Relaxed structures: Pnma YCuS2(100) on Fd-3m Si(111)

5 cells of YCuS2(100) on 10 of Si(111), with [021] along [2-31]; the film is strained by +3.9% and +0.4% in the plane and −1.9% along its normal. The learned potential PET-MAD placed the film on the substrate, for up to three pairs of terminations. DFT then relaxed up to 6 Å on each side of the interface, with the rest of the substrate held and the rest of the film rigid, and the same atoms of each slab alone.

The interface (30 Cu, 10 H, 60 S, 160 Si and 30 Y atoms), relaxed in r2SCAN+rVV10:
290
Lattice="-1.9202 9.9774 0 -11.5209 -6.6516 0 0 0 60.48" pbc="T T F"
H -11.509 -6.646 7.909
H -9.589 -3.32 7.909
H -5.749 -3.32 7.909
H -11.509 0.006 7.909
H -7.669 0.006 7.909
H -3.829 0.006 7.909
H -9.589 3.332 7.909
H -5.749 3.332 7.909
H -1.909 3.332 7.909
H -3.829 6.657 7.909
Si -11.512 -6.648 9.402
Si -9.592 -3.322 9.402
Si -5.752 -3.322 9.402
Si -11.512 0.004 9.402
Si -7.672 0.004 9.402
Si -3.832 0.004 9.402
Si -9.592 3.33 9.402
Si -5.752 3.33 9.402
Si -1.911 3.33 9.402
Si -3.832 6.656 9.402
Si -11.513 -2.215 10.159
Si -7.673 -2.215 10.159
Si -9.593 1.111 10.159
Si -5.753 1.111 10.159
Si -1.913 1.111 10.159
Si -11.513 4.437 10.159
Si -7.673 4.437 10.159
Si -3.833 4.437 10.159
Si -5.753 7.763 10.159
Si -1.913 7.763 10.159
Si -11.512 -2.214 12.508
Si -7.671 -2.214 12.508
Si -9.591 1.112 12.508
Si -5.751 1.112 12.508
Si -1.911 1.112 12.508
Si -11.512 4.438 12.508
Si -7.671 4.438 12.508
Si -3.831 4.438 12.508
Si -5.751 7.764 12.508
Si -1.911 7.764 12.508
Si -11.511 -4.431 13.287
Si -9.591 -1.106 13.287
Si -5.751 -1.106 13.287
Si -11.511 2.22 13.287
Si -7.671 2.22 13.287
Si -3.831 2.22 13.287
Si -9.591 5.546 13.287
Si -5.751 5.546 13.287
Si -1.911 5.546 13.287
Si -3.831 8.872 13.287
Si -11.521 -4.434 15.634
Si -7.681 -4.434 15.634
Si -9.601 -1.109 15.634
Si -5.76 -1.109 15.634
Si -1.92 -1.109 15.634
Si -11.521 2.217 15.634
Si -7.681 2.217 15.634
Si -3.84 2.217 15.634
Si -5.76 5.543 15.634
Si -1.92 5.543 15.634
Si -9.601 -3.326 16.418
Si -5.76 -3.326 16.418
Si -11.521 0 16.418
Si -7.681 0 16.418
Si -3.84 0 16.418
Si 0 0 16.418
Si -9.601 3.326 16.418
Si -5.76 3.326 16.418
Si -1.92 3.326 16.418
Si -3.84 6.652 16.418
Si -9.601 -3.326 18.769
Si -5.76 -3.326 18.769
Si -11.521 0 18.769
Si -7.681 0 18.769
Si -3.84 0 18.769
Si 0 0 18.769
Si -9.601 3.326 18.769
Si -5.76 3.326 18.769
Si -1.92 3.326 18.769
Si -3.84 6.652 18.769
Si -9.601 -5.543 19.553
Si -11.521 -2.217 19.553
Si -7.681 -2.217 19.553
Si -3.84 -2.217 19.553
Si -9.601 1.109 19.553
Si -5.76 1.109 19.553
Si -1.92 1.109 19.553
Si -7.681 4.434 19.553
Si -3.84 4.434 19.553
Si -1.92 7.76 19.553
Si -9.601 -5.543 21.905
Si -11.521 -2.217 21.905
Si -7.681 -2.217 21.905
Si -3.84 -2.217 21.905
Si -9.601 1.109 21.905
Si -5.76 1.109 21.905
Si -1.92 1.109 21.905
Si -7.681 4.434 21.905
Si -3.84 4.434 21.905
Si -1.92 7.76 21.905
Si -11.521 -4.434 22.689
Si -7.681 -4.434 22.689
Si -9.601 -1.109 22.689
Si -5.76 -1.109 22.689
Si -1.92 -1.109 22.689
Si -11.521 2.217 22.689
Si -7.681 2.217 22.689
Si -3.84 2.217 22.689
Si -5.76 5.543 22.689
Si -1.92 5.543 22.689
Si -11.521 -4.434 25.041
Si -7.681 -4.434 25.041
Si -9.601 -1.109 25.041
Si -5.76 -1.109 25.041
Si -1.92 -1.109 25.041
Si -11.521 2.217 25.041
Si -7.681 2.217 25.041
Si -3.84 2.217 25.041
Si -5.76 5.543 25.041
Si -1.92 5.543 25.041
Si -9.601 -3.326 25.825
Si -5.76 -3.326 25.825
Si -11.521 0 25.825
Si -7.681 0 25.825
Si -3.84 0 25.825
Si 0 0 25.825
Si -9.601 3.326 25.825
Si -5.76 3.326 25.825
Si -1.92 3.326 25.825
Si -3.84 6.652 25.825
Si -1.958 3.347 28.146
Si -11.506 -6.637 28.156
Si -9.614 -3.345 28.189
Si -11.521 0.022 28.222
Si -7.697 -0.001 28.196
Si -3.846 -0.013 28.157
Si -9.6 3.303 28.209
Si -5.744 3.317 28.174
Si -7.68 6.641 28.173
Si -3.863 6.671 28.183
Si -11.556 -2.227 28.918
Si -7.687 -2.233 28.943
Si -5.759 1.088 28.939
Si -1.917 1.121 28.857
Si -7.665 4.414 28.94
Si -3.868 -2.209 28.991
Si -11.513 4.415 29.008
Si -3.851 4.466 28.978
Si -1.95 7.796 28.968
Si -9.587 1.105 29.104
Si -11.613 -2.26 31.248
Si -1.897 1.209 31.162
Si -7.613 -2.215 31.298
Si -5.676 1.032 31.27
Si -7.571 4.466 31.283
Si -3.907 4.453 31.333
Si -1.952 7.863 31.331
Si -9.661 -5.564 31.388
Si -3.969 -2.228 31.354
Si -9.584 1.132 31.577
Si -2.067 -0.986 31.938
Si -9.652 -1.24 32.008
Si -9.564 5.479 31.987
Si -1.971 5.628 32.001
Si -3.795 2.217 32.061
Si -7.476 2.251 32.11
Si -11.572 -4.416 32.223
Si -5.799 -1.083 32.339
Si -5.738 5.599 32.273
Si -11.585 2.217 32.354
S -9.951 -1.928 34.072
S -2.389 -0.406 34.079
S -6.527 2.537 34.153
S -9.233 5.444 34.185
S -1.744 5.76 34.172
Y -11.388 -6.231 34.448
Y -7.393 -1.878 34.764
Y -11.004 0.422 34.879
Y -3.59 2.313 34.885
Y -6.624 5.072 35.011
Cu -2.826 7.14 35.486
Cu -3.202 -1.689 35.698
Cu -6.514 1.308 36.045
S -8.477 0.244 36.148
S -1.106 2.226 36.13
Cu -9.62 4.247 36.128
S -5.178 -2.489 36.244
S -11.401 2.87 36.203
S -4.132 4.672 36.2
Cu -10.972 -2.968 36.637
S -8.755 -3.352 37.13
S -11.819 -0.848 37.218
S -4.557 1.173 37.17
S -3.318 8.451 37.234
S -7.681 3.921 37.298
Cu -2.046 4.225 37.331
Cu -4.5 6.534 37.514
Cu -9.874 -5.257 37.585
Cu -5.681 -0.713 37.564
Cu -8.751 1.989 37.557
Y -2.022 0.978 38.447
Y -9.341 -1.013 38.474
Y -12.393 1.6 38.474
Y -5.126 3.62 38.506
Y -8.227 6.309 38.506
S -11.036 -5.885 39.41
S -6.812 -1.229 39.41
S -9.884 1.432 39.41
S -2.587 3.428 39.41
S -5.66 6.088 39.41
S -10.459 -2.227 40.617
S -3.163 -0.232 40.617
S -6.235 2.429 40.617
S -9.307 5.09 40.617
S -2.01 7.085 40.617
Y -9.896 -4.682 41.529
Y -5.671 -0.026 41.529
Y -8.744 2.635 41.529
Y -1.447 4.63 41.529
Y -4.519 7.291 41.529
Cu -9.809 -1.524 42.694
Cu -2.513 0.472 42.694
Cu -12.881 1.137 42.694
Cu -5.585 3.133 42.694
Cu -8.657 5.793 42.694
S -5.146 -2.472 42.798
S -8.218 0.189 42.798
S -0.922 2.184 42.798
S -11.29 2.849 42.798
S -3.994 4.845 42.798
S -8.84 -3.476 43.803
S -11.912 -0.816 43.803
S -4.616 1.18 43.803
S -7.688 3.84 43.803
S -3.464 8.496 43.803
Cu -11.473 -6.415 43.9
Cu -7.249 -1.759 43.9
Cu -10.321 0.902 43.9
Cu -3.025 2.897 43.9
Cu -6.097 5.558 43.9
Y -11.384 -3.261 45.073
Y -4.088 -1.266 45.073
Y -7.16 1.395 45.073
Y -10.232 4.056 45.073
Y -2.936 6.051 45.073
S -10.824 -5.721 45.982
S -6.6 -1.064 45.982
S -9.672 1.596 45.982
S -2.375 3.592 45.982
S -5.448 6.252 45.982
S -10.249 -2.062 47.193
S -2.953 -0.067 47.193
S -6.025 2.594 47.193
S -9.097 5.255 47.193
S -1.8 7.25 47.193
Y -7.747 -2.279 48.09
Y -10.819 0.381 48.09
Y -3.523 2.377 48.09
Y -6.595 5.038 48.09
Y -2.371 9.694 48.09
Cu -10.861 -2.72 49.313
S -5.162 -2.421 49.282
Cu -3.565 -0.725 49.313
S -8.235 0.24 49.282
Cu -6.637 1.936 49.313
S -0.938 2.235 49.282
S -11.307 2.901 49.282
Cu -9.709 4.597 49.313
S -4.01 4.896 49.282
Cu -2.413 6.592 49.313
S -8.785 -3.448 50.395
S -11.857 -0.788 50.395
S -4.561 1.208 50.395
S -7.633 3.869 50.395
S -3.409 8.525 50.395
Cu -10.38 -5.161 50.531
Cu -6.156 -0.505 50.531
Cu -9.228 2.156 50.531
Cu -1.931 4.151 50.531
Cu -5.004 6.812 50.531
Y -6.091 -3.486 51.509
Y -9.164 -0.825 51.509
Y -1.867 1.17 51.509
Y -12.236 1.836 51.509
Y -4.939 3.831 51.509
S -11.05 -5.888 52.576
S -6.826 -1.232 52.576
S -9.898 1.429 52.576
S -2.601 3.424 52.576
S -5.674 6.085 52.576

The strained slab of Pnma YCuS2(100) alone (30 Cu, 60 S and 30 Y atoms), relaxed in r2SCAN+rVV10:
120
Lattice="-1.9202 9.9774 0 -11.5209 -6.6516 0 0 0 32" pbc="T T F"
S -9.175 5.213 6.735
S -10.326 -2.11 6.757
S -3.055 -0.123 6.785
S -6.124 2.556 6.768
S -1.866 7.199 6.781
Y -7.945 -2.458 7.778
Y -11.009 0.184 7.792
Y -3.762 2.175 7.816
Y -6.816 4.854 7.804
Y -2.611 9.488 7.798
Cu -10.063 4.621 8.71
Cu -10.987 -2.785 8.825
Cu -6.988 1.939 8.765
S -5.254 -2.526 8.901
Cu -3.688 -0.79 8.874
S -8.309 0.086 8.878
S -1.048 2.147 8.889
S -11.442 2.806 8.892
S -4.107 4.799 8.899
Cu -2.498 6.502 8.855
Cu -10.569 -5.155 10.029
S -8.881 -3.526 10.035
S -11.942 -0.879 10.042
Cu -6.317 -0.5 10.022
Cu -2.067 4.088 10.01
Cu -5.14 6.744 10.01
S -4.618 1.094 10.075
S -7.679 3.775 10.069
S -3.502 8.42 10.052
Cu -9.553 2.518 10.189
Y -9.339 -1.016 11.217
Y -2.055 0.978 11.232
Y -12.438 1.638 11.233
Y -5.112 3.632 11.238
Y -8.189 6.307 11.229
S -11.067 -5.887 12.138
S -6.843 -1.231 12.138
S -9.915 1.43 12.138
S -2.619 3.425 12.138
S -5.691 6.086 12.138
S -10.49 -2.23 13.345
S -3.194 -0.234 13.345
S -6.266 2.426 13.345
S -9.338 5.087 13.345
S -2.042 7.083 13.345
Y -9.927 -4.685 14.257
Y -5.702 -0.028 14.257
Y -8.775 2.632 14.257
Y -1.478 4.628 14.257
Y -4.55 7.288 14.257
Cu -9.84 -1.526 15.422
Cu -2.543 0.47 15.422
Cu -12.912 1.135 15.422
Cu -5.616 3.13 15.422
Cu -8.688 5.791 15.422
S -5.177 -2.474 15.527
S -8.249 0.186 15.527
S -0.953 2.182 15.527
S -11.322 2.847 15.527
S -4.025 4.842 15.527
S -8.871 -3.479 16.531
S -11.943 -0.818 16.531
S -4.647 1.177 16.531
S -7.719 3.838 16.531
S -3.495 8.494 16.531
Cu -11.504 -6.417 16.629
Cu -7.28 -1.761 16.629
Cu -10.352 0.9 16.629
Cu -3.056 2.895 16.629
Cu -6.128 5.556 16.629
Y -11.415 -3.263 17.801
Y -4.119 -1.268 17.801
Y -7.191 1.393 17.801
Y -10.263 4.053 17.801
Y -2.967 6.049 17.801
S -10.855 -5.723 18.71
S -6.631 -1.067 18.71
S -9.703 1.594 18.71
S -2.406 3.589 18.71
S -5.479 6.25 18.71
S -10.28 -2.065 19.921
S -2.984 -0.069 19.921
S -6.056 2.592 19.921
S -9.128 5.252 19.921
S -1.831 7.248 19.921
Y -7.778 -2.281 20.819
Y -10.851 0.379 20.819
Y -3.554 2.375 20.819
Y -6.626 5.035 20.819
Y -2.402 9.691 20.819
Cu -10.892 -2.722 22.041
S -5.193 -2.423 22.01
Cu -3.596 -0.727 22.041
S -8.266 0.238 22.01
Cu -6.668 1.934 22.041
S -0.969 2.233 22.01
S -11.338 2.898 22.01
Cu -9.74 4.594 22.041
S -4.041 4.894 22.01
Cu -2.444 6.59 22.041
S -8.816 -3.45 23.123
S -11.888 -0.79 23.123
S -4.592 1.206 23.123
S -7.664 3.866 23.123
S -3.44 8.522 23.123
Cu -10.411 -5.163 23.259
Cu -6.187 -0.507 23.259
Cu -9.259 2.153 23.259
Cu -1.962 4.149 23.259
Cu -5.035 6.81 23.259
Y -6.122 -3.488 24.237
Y -9.194 -0.827 24.237
Y -1.898 1.168 24.237
Y -12.267 1.833 24.237
Y -4.97 3.829 24.237
S -11.081 -5.891 25.305
S -6.857 -1.234 25.305
S -9.929 1.426 25.305
S -2.632 3.422 25.305
S -5.705 6.082 25.305
